Relaxed structures: P-3m1 BaMg2Sb2(0001) on Fd-3m Ge(100)

5 cells of BaMg2Sb2(0001) on 6 of Ge(100), with [1-100] along [011]; the film is strained by +0.5% and −3.3% in the plane and +1.0% along its normal. The learned potential PET-MAD placed the film on the substrate, for up to three pairs of terminations. DFT then relaxed up to 6 Å on each side of the interface, with the rest of the substrate held and the rest of the film rigid, and the same atoms of each slab alone.

The interface (15 Ba, 96 Ge, 12 H, 30 Mg and 30 Sb atoms), relaxed in r2SCAN+rVV10:
183
Lattice="-8.0016 0 0 -4.0008 -12.0024 0 0 0 60.48" pbc="T T F"
H -10.808 -9.987 6.923
H -9.19 -9.995 6.928
H -6.807 -9.987 6.923
H -5.189 -9.995 6.928
H -9.19 -5.994 6.928
H -6.807 -5.986 6.923
H -5.189 -5.994 6.928
H -2.807 -5.986 6.923
H -6.807 -1.985 6.923
H -5.189 -1.994 6.928
H -2.807 -1.985 6.923
H -1.188 -1.994 6.928
Ge -7.996 -9.993 7.867
Ge -3.996 -9.993 7.867
Ge -7.996 -5.992 7.867
Ge -3.996 -5.992 7.867
Ge -7.996 -1.992 7.867
Ge -3.996 -1.992 7.867
Ge -7.998 -11.994 9.245
Ge -3.997 -11.994 9.245
Ge -7.998 -7.993 9.245
Ge -3.997 -7.993 9.245
Ge -7.998 -3.992 9.245
Ge -3.997 -3.992 9.245
Ge -9.999 -11.998 10.654
Ge -5.998 -11.998 10.654
Ge -9.999 -7.997 10.654
Ge -5.998 -7.997 10.654
Ge -5.998 -3.996 10.654
Ge -1.997 -3.996 10.654
Ge -10.001 -9.998 12.075
Ge -6 -9.998 12.075
Ge -6 -5.997 12.075
Ge -2 -5.997 12.075
Ge -6 -1.996 12.075
Ge -2 -1.996 12.075
Ge -8.002 -10.002 13.491
Ge -4.001 -10.002 13.491
Ge -8.002 -6.001 13.491
Ge -4.001 -6.001 13.491
Ge -8.002 -2 13.491
Ge -4.001 -2 13.491
Ge -8.002 -8.002 14.906
Ge -4.001 -8.002 14.906
Ge -8.002 -4.001 14.906
Ge -4.001 -4.001 14.906
Ge -4.001 0 14.906
Ge 0 0 14.906
Ge -10.002 -8.002 16.32
Ge -6.001 -8.002 16.32
Ge -6.001 -4.001 16.32
Ge -2 -4.001 16.32
Ge -6.001 0 16.32
Ge -2 0 16.32
Ge -10.002 -10.002 17.735
Ge -6.001 -10.002 17.735
Ge -6.001 -6.001 17.735
Ge -2 -6.001 17.735
Ge -6.001 -2 17.735
Ge -2 -2 17.735
Ge -8.002 -10.002 19.149
Ge -4.001 -10.002 19.149
Ge -8.002 -6.001 19.149
Ge -4.001 -6.001 19.149
Ge -8.002 -2 19.149
Ge -4.001 -2 19.149
Ge -8.002 -8.002 20.564
Ge -4.001 -8.002 20.564
Ge -8.002 -4.001 20.564
Ge -4.001 -4.001 20.564
Ge -4.001 0 20.564
Ge 0 0 20.564
Ge -10.002 -8.002 21.978
Ge -6.001 -8.002 21.978
Ge -6.001 -4.001 21.978
Ge -2 -4.001 21.978
Ge -6.001 0 21.978
Ge -2 0 21.978
Ge -10.002 -10.002 23.393
Ge -6.001 -10.002 23.393
Ge -6.001 -6.001 23.393
Ge -2 -6.001 23.393
Ge -6.001 -2 23.393
Ge -2 -2 23.393
Ge -3.979 -10.004 24.784
Ge -8.008 -6.121 24.802
Ge -4 -5.933 24.802
Ge -8.001 -2.072 24.801
Ge -4.007 -1.884 24.802
Ge -8.023 -10.004 24.9
Ge -3.983 -7.965 26.144
Ge -7.983 -0.041 26.144
Ge -8.032 -4.141 26.158
Ge -4.03 -3.865 26.159
Ge -7.998 -11.988 26.393
Ge -7.999 -8.02 26.392
Ge -6.03 -4.083 27.556
Ge -2.029 -3.926 27.558
Ge -5.869 -8 27.658
Ge -1.867 -0.011 27.659
Ge -10.124 -7.952 27.776
Ge -6.124 -0.055 27.775
Ge -10.888 -10.005 29.021
Ge -5.475 -5.973 29.036
Ge -2.849 -5.827 28.978
Ge -6.849 -2.182 28.976
Ge -1.473 -2.037 29.038
Ge -5.478 -10.006 29.064
Mg -7.032 -5.421 31.099
Mg -3.031 -2.595 31.1
Mg -6.958 -10.01 31.237
Mg -3.488 -7.668 31.154
Mg -7.489 -0.347 31.155
Sb -9.868 -10.008 31.598
Sb -1.901 -5.276 31.578
Sb -5.901 -2.738 31.577
Sb -5.921 -7.643 32.462
Sb -1.921 -0.374 32.463
Ba -8.686 -7.625 34.182
Ba -4.558 -5.16 34.201
Ba -8.559 -2.859 34.201
Ba -4.686 -0.395 34.181
Ba -4.556 -10.01 34.333
Sb -7.309 -10.011 36.43
Sb -3.309 -7.61 36.43
Sb -7.309 -5.21 36.43
Sb -3.309 -2.809 36.43
Sb -7.31 -0.409 36.43
Mg -10.004 -10.011 37.323
Mg -6.003 -7.611 37.323
Mg -2.002 -5.21 37.323
Mg -6.003 -2.81 37.323
Mg -2.002 -0.409 37.323
Mg -7.279 -10.012 39.334
Mg -3.279 -7.611 39.334
Mg -7.279 -5.211 39.334
Mg -3.279 -2.81 39.334
Mg -7.279 -0.41 39.334
Sb -9.974 -10.011 40.228
Sb -5.974 -7.611 40.228
Sb -1.973 -5.21 40.228
Sb -5.974 -2.81 40.228
Sb -1.973 -0.409 40.228
Ba -4.641 -10.011 42.446
Ba -8.642 -7.611 42.446
Ba -4.641 -5.21 42.446
Ba -8.642 -2.81 42.446
Ba -4.641 -0.409 42.446
Sb -7.309 -10.011 44.661
Sb -3.309 -7.61 44.661
Sb -7.309 -5.21 44.661
Sb -3.309 -2.809 44.661
Sb -7.31 -0.409 44.661
Mg -10.004 -10.011 45.555
Mg -6.003 -7.611 45.555
Mg -2.002 -5.21 45.555
Mg -6.003 -2.81 45.555
Mg -2.002 -0.409 45.555
Mg -7.279 -10.012 47.565
Mg -3.279 -7.611 47.565
Mg -7.279 -5.211 47.565
Mg -3.279 -2.81 47.565
Mg -7.279 -0.41 47.565
Sb -9.974 -10.011 48.46
Sb -5.974 -7.611 48.46
Sb -1.973 -5.21 48.46
Sb -5.974 -2.81 48.46
Sb -1.973 -0.409 48.46
Ba -4.663 -10.011 50.67
Ba -8.664 -7.61 50.67
Ba -4.663 -5.21 50.67
Ba -8.664 -2.81 50.67
Ba -4.663 -0.409 50.67
Sb -7.339 -10.016 52.995
Sb -3.339 -7.616 52.995
Sb -7.339 -5.215 52.995
Sb -3.339 -2.815 52.995
Sb -7.339 -0.414 52.995
Mg -10.04 -10.014 53.566
Mg -6.039 -7.614 53.566
Mg -2.038 -5.213 53.566
Mg -6.039 -2.813 53.566
Mg -2.038 -0.412 53.566

The strained slab of P-3m1 BaMg2Sb2(0001) alone (15 Ba, 30 Mg and 30 Sb atoms), relaxed in r2SCAN+rVV10:
75
Lattice="-8.0016 0 0 -4.0008 -12.0024 0 0 0 35.84" pbc="T T F"
Mg -7.222 -10.016 6.797
Mg -3.221 -7.615 6.796
Mg -7.223 -5.217 6.796
Mg -3.221 -2.816 6.796
Mg -7.222 -0.415 6.795
Sb -9.919 -10.017 7.377
Sb -5.918 -7.617 7.38
Sb -1.919 -5.217 7.379
Sb -5.918 -2.816 7.38
Sb -1.918 -0.416 7.383
Ba -4.589 -10.017 9.702
Ba -8.59 -7.617 9.7
Ba -4.59 -5.216 9.701
Ba -8.59 -2.816 9.7
Ba -4.589 -0.416 9.698
Sb -7.284 -10.018 11.908
Sb -3.283 -7.617 11.908
Sb -7.284 -5.216 11.908
Sb -3.283 -2.816 11.908
Sb -7.284 -0.416 11.908
Mg -9.978 -10.018 12.802
Mg -5.977 -7.617 12.802
Mg -1.976 -5.217 12.802
Mg -5.977 -2.816 12.802
Mg -1.976 -0.416 12.802
Mg -7.253 -10.018 14.812
Mg -3.253 -7.618 14.812
Mg -7.253 -5.217 14.812
Mg -3.253 -2.817 14.812
Mg -7.253 -0.416 14.812
Sb -9.948 -10.018 15.707
Sb -5.948 -7.618 15.707
Sb -1.947 -5.217 15.707
Sb -5.948 -2.817 15.707
Sb -1.947 -0.416 15.707
Ba -4.615 -10.018 17.924
Ba -8.616 -7.617 17.924
Ba -4.615 -5.217 17.924
Ba -8.616 -2.817 17.924
Ba -4.615 -0.416 17.924
Sb -7.284 -10.018 20.14
Sb -3.283 -7.617 20.14
Sb -7.284 -5.216 20.14
Sb -3.283 -2.816 20.14
Sb -7.284 -0.416 20.14
Mg -9.978 -10.018 21.033
Mg -5.977 -7.617 21.033
Mg -1.976 -5.217 21.033
Mg -5.977 -2.816 21.033
Mg -1.976 -0.416 21.033
Mg -7.253 -10.018 23.044
Mg -3.253 -7.618 23.044
Mg -7.253 -5.217 23.044
Mg -3.253 -2.817 23.044
Mg -7.253 -0.416 23.044
Sb -9.948 -10.018 23.938
Sb -5.948 -7.618 23.938
Sb -1.947 -5.217 23.938
Sb -5.948 -2.817 23.938
Sb -1.947 -0.416 23.938
Ba -4.637 -10.018 26.148
Ba -8.638 -7.617 26.148
Ba -4.637 -5.217 26.148
Ba -8.638 -2.816 26.148
Ba -4.637 -0.416 26.148
Sb -7.313 -10.023 28.474
Sb -3.313 -7.622 28.474
Sb -7.313 -5.222 28.474
Sb -3.313 -2.822 28.474
Sb -7.313 -0.421 28.474
Mg -10.014 -10.021 29.045
Mg -6.013 -7.62 29.045
Mg -2.012 -5.22 29.045
Mg -6.013 -2.819 29.045
Mg -2.012 -0.419 29.045
